Relaxed surfaces of PbZrO4 (P2/c)

Miller indices refer to the conventional cell with roughly a = 5.0 Å, b = 5.8 Å, c = 5.4 Å, beta = 90.5°. A slab's termination, or an adsorbate's site, needn't be the most stable one. Unless it was free, the lattice is the bulk crystal's, which may come from another functional.

A (111) slab (32 O, 8 Pb and 8 Zr atoms), relaxed in r2SCAN+rVV10:
48
Lattice="7.3295 0 0 3.4302 6.8863 0 0 0 26.674" pbc="T T F"
O 3.597 6.322 7.545
O 8.063 6.225 7.774
O 5.776 4.061 7.861
O 2.529 3.655 8.363
Pb 7.746 4.281 8.44
Zr 6.101 0.488 8.488
O 7.672 2.026 8.551
Zr 4.215 4.895 8.745
Pb 2.364 1.542 9
O 4.463 1.707 9.317
O 5.591 6.41 9.613
O 10.026 6.168 9.97
O 7.549 4.441 10.575
O 4.653 4.297 10.8
O 2.272 2.183 11.056
Pb 4.403 2.331 11.519
Zr 6.084 5.719 11.527
O 6.502 1.77 11.569
O 4.227 0.142 11.872
Zr 8.032 3.072 12.045
Pb 9.756 6.477 12.038
O 4.542 6.629 12.537
O 9.518 4.496 12.737
O 6.595 4.345 13.027
O 4.165 2.542 13.647
O 1.242 2.39 13.937
O 6.218 0.257 14.137
Pb 1.004 0.41 14.635
Zr 2.727 3.814 14.629
O 6.532 6.744 14.802
Zr 4.675 1.167 15.147
O 4.258 5.117 15.105
Pb 6.356 4.555 15.155
O 8.488 4.703 15.618
O 6.107 2.589 15.874
O 3.211 2.446 16.099
O 0.734 0.718 16.704
O 5.169 0.477 17.061
O 6.296 5.179 17.357
Pb 8.396 5.345 17.674
Zr 6.545 1.991 17.929
O 3.087 4.86 18.123
Pb 3.013 2.605 18.234
Zr 4.659 6.398 18.186
O 8.231 3.232 18.311
O 4.984 2.825 18.813
O 2.697 0.662 18.9
O 7.163 0.564 19.129

A (100) slab (48 O, 12 Pb and 12 Zr atoms), relaxed in r2SCAN+rVV10:
72
Lattice="7.9136 0 0 0.7223 7.8806 0 0 0 30.0047" pbc="T T F"
Pb 2.051 0.871 7.313
Pb 6.176 0.347 7.49
O 1.79 5.449 8.442
O 0.209 0.746 8.538
O 3 5.125 8.499
O 5.364 1.878 8.731
O 2.383 2.458 8.822
O 7.983 3.926 8.809
O 4.024 7.722 8.821
O 6.575 6.506 8.909
Zr 0.516 2.274 9.93
Zr 3.902 1.748 9.988
Zr 8.001 5.57 10.04
Zr 4.778 6.341 10.035
O 4.578 0.067 11.148
O 1.979 1.334 11.12
O 6.265 5.188 11.069
O 1.006 4.041 11.17
O 6.837 2.074 11.294
O 4.143 3.33 11.26
O 3.19 6.041 11.292
O 8.441 7.158 11.304
Pb 6.252 0.291 12.506
Pb 5.98 3.652 12.509
Pb 2.61 4.245 12.5
Pb 2.378 7.654 12.485
O 5.32 1.872 13.639
O 0.142 0.765 13.689
O 4.467 4.695 13.652
O 1.751 5.857 13.674
O 2.308 2.662 13.897
O 7.558 3.859 13.911
O 6.625 6.586 13.878
O 3.969 7.784 13.904
Zr 3.784 1.696 14.998
Zr 0.487 2.297 15.006
Zr 8.127 5.66 15.006
Zr 4.779 6.213 14.998
O 4.626 0.134 16.093
O 1.962 1.331 16.108
O 1.024 4.089 16.101
O 6.281 5.287 16.127
O 4.128 3.227 16.316
O 3.242 6.016 16.331
O 6.864 2.121 16.365
O 8.439 7.178 16.352
Pb 6.204 0.341 17.496
Pb 5.932 3.701 17.499
Pb 2.615 4.219 17.52
Pb 2.383 7.628 17.504
O 0.127 0.662 18.745
O 5.347 1.919 18.71
O 4.465 4.715 18.701
O 1.803 5.832 18.713
O 3.986 7.832 18.834
O 2.291 2.658 18.885
O 7.606 3.925 18.857
O 6.641 6.684 18.936
Zr 0.369 2.244 20.017
Zr 8.128 5.532 19.97
Zr 4.906 6.303 19.965
Zr 3.755 1.719 20.075
O 6.332 5.367 21.095
O 4.201 0.066 21.195
O 1.888 1.534 21.182
O 0.968 4.151 21.184
O 6.82 2.115 21.273
O 4.061 3.247 21.467
O 1.992 6.748 21.506
O 3.202 6.424 21.563
Pb 6.008 3.645 22.515
Pb 2.219 3.121 22.691

A (110) slab (24 O, 6 Pb and 6 Zr atoms), relaxed in r2SCAN+rVV10:
36
Lattice="5.3343 0 0 0.0235 7.6933 0 0 0 25.182" pbc="T T F"
O 0.208 0.32 7.511
O 2.333 4.012 7.646
O 2.991 1.17 8.242
O 4.913 4.907 8.21
Pb 4.042 6.871 8.245
Zr 3.856 3.017 8.306
O 2.228 6.394 9.16
O 0.352 2.649 9.288
Zr 1.311 4.529 9.31
Pb 1.256 0.734 9.408
O 3.033 3.484 10.077
O 4.923 7.307 10.172
O 2.258 0.811 11.323
O 0.437 4.69 11.25
Pb 4.029 3.66 11.977
Zr 3.998 7.513 11.989
O 4.941 1.748 12.099
O 3.101 5.678 12.108
O 2.233 3.205 13.074
O 0.393 7.136 13.083
Zr 1.336 1.37 13.193
Pb 1.306 5.223 13.205
O 3.053 0.379 13.859
O 4.898 4.193 13.932
O 0.411 1.577 15.01
O 2.302 5.399 15.105
Pb 4.055 0.456 15.774
Zr 4.024 4.355 15.872
O 4.982 6.234 15.894
O 3.106 2.489 16.022
O 2.32 0.02 16.94
Pb 1.292 2.012 16.937
Zr 1.478 5.866 16.876
O 0.421 3.977 16.972
O 3.002 4.871 17.536
O 5.103 0.87 17.671
